Relaxed point defects in Ag5BiF8 (I-4m2)

Each is one defect in a periodic cell, named by the atoms that it adds and removes. Nearby atoms may have rearranged, and its site needn't be the most stable one. Unless it was free, the lattice is the bulk crystal's, which may come from another functional.

Ag in place of one Bi atom (Ag21Bi3F32, charge -1, atomic moments summing to 1 μB), loosely relaxed in r2SCAN:
56
Lattice="0 7.4778 -7.4188 7.4778 0 -7.4188 -7.4778 0 -7.4188" pbc="T T T"
Ag 0.002 7.455 -22.224
F 0.001 5.963 -19.687
Ag 0.01 5.677 -17.354
Bi -3.75 7.474 -16.697
Ag -1.76 3.708 -15.99
Ag 1.758 3.767 -15.979
F -3.59 5.279 -16
F 3.62 5.282 -16.005
F 0.039 2.242 -15.134
F -0.038 5.223 -15.135
F -5.066 7.337 -14.706
F 5.07 7.364 -14.715
Ag -3.625 5.564 -13.579
Ag 3.663 5.584 -13.577
F -2.154 3.7 -13.527
F 2.161 3.78 -13.513
Ag -0.001 3.74 -12.911
F -0.044 1.61 -12.458
F 0.038 5.875 -12.466
Ag -1.842 0.071 -12.398
Ag 1.819 0.109 -12.39
Ag -1.825 7.376 -12.387
Ag 1.839 7.407 -12.395
F -3.852 1.329 -11.261
F 3.884 1.332 -11.261
F 3.847 6.137 -11.254
F -3.885 6.157 -11.266
Ag -3.771 3.743 -11.154
Ag 3.761 3.735 -11.15
F -6.097 3.728 -11.061
F 6.097 3.75 -11.057
F 1.465 3.701 -10.828
F -1.488 3.78 -10.828
F -1.547 0.122 -9.979
F 1.538 0.155 -9.976
F -1.544 7.325 -9.97
F 1.539 7.355 -9.976
Ag -0.032 1.969 -9.944
Ag 0.022 5.511 -9.949
Bi 3.736 0.002 -9.269
F -3.89 2.201 -8.594
F 3.853 2.196 -8.576
Ag -1.946 3.729 -8.604
Ag 1.946 3.754 -8.608
F 0.014 2.355 -7.48
F -0.014 5.127 -7.478
Ag -0.007 0.019 -7.388
F 2.396 0.107 -7.299
F -2.412 0.15 -7.294
F -2.221 3.737 -6.277
F 2.217 3.744 -6.277
Ag -3.851 1.915 -6.165
Ag 3.815 1.897 -6.158
Bi -0.007 3.74 -5.553
F -0.003 1.518 -4.851
Ag -0.009 1.803 -2.517

Bi in place of one Ag atom (Ag19Bi5F32, charge +2), loosely relaxed in r2SCAN:
56
Lattice="0 7.4778 -7.4188 7.4778 0 -7.4188 -7.4778 0 -7.4188" pbc="T T T"
F -0.009 6.169 -20.223
Ag 2.117 7.475 -19.581
Ag 0.017 5.686 -17.4
F -1.621 7.469 -17.32
Bi -3.815 7.475 -16.531
Ag -1.968 3.856 -16.245
Ag 1.965 3.858 -16.232
F 3.832 5.306 -15.858
F -3.825 5.31 -15.837
F 0.002 2.277 -15.235
F 0.009 5.065 -15.039
F 2.416 7.472 -14.65
F -2.168 3.649 -13.851
F 2.173 3.647 -13.827
Ag 3.622 5.514 -13.455
Ag -3.619 5.508 -13.443
Bi -0.003 3.662 -13.161
F 0.007 1.31 -12.806
F -0.013 5.857 -12.372
Ag 1.795 7.457 -12.287
Ag -2.122 0.007 -12.164
F -1.378 3.46 -11.198
F 1.361 3.453 -11.18
F -6.101 4.021 -11.198
F 6.117 4.024 -11.176
F -4.03 1.362 -11.09
F 4.018 1.376 -11.073
Ag -3.739 3.737 -11.124
Ag 3.739 3.737 -11.145
F -3.456 6.115 -11.091
F 3.464 6.099 -11.072
Ag -0.003 5.356 -10.11
Ag -0.019 1.799 -9.978
F 1.621 0.017 -9.895
F -1.305 7.471 -9.465
Bi 3.819 0.004 -9.112
Ag -1.967 3.624 -8.81
Ag 1.969 3.625 -8.827
F -3.834 2.175 -8.442
F 3.824 2.17 -8.421
F -0.002 5.199 -7.814
F -0.009 2.412 -7.619
Ag 0.001 0 -7.423
F -2.413 0.008 -7.231
F -5.198 0 -7.037
F 5.2 0.004 -7.038
F -2.175 3.83 -6.405
F 2.167 3.828 -6.431
Ag -3.625 1.962 -6.038
Ag 3.618 1.971 -6.025
Bi 0 3.815 -5.74
F 0.015 1.622 -4.952
Ag -1.794 0.018 -4.867
Ag 0.004 2.119 -2.692
F 1.308 0.002 -2.045
Bi 0.002 -0.001 -0.007
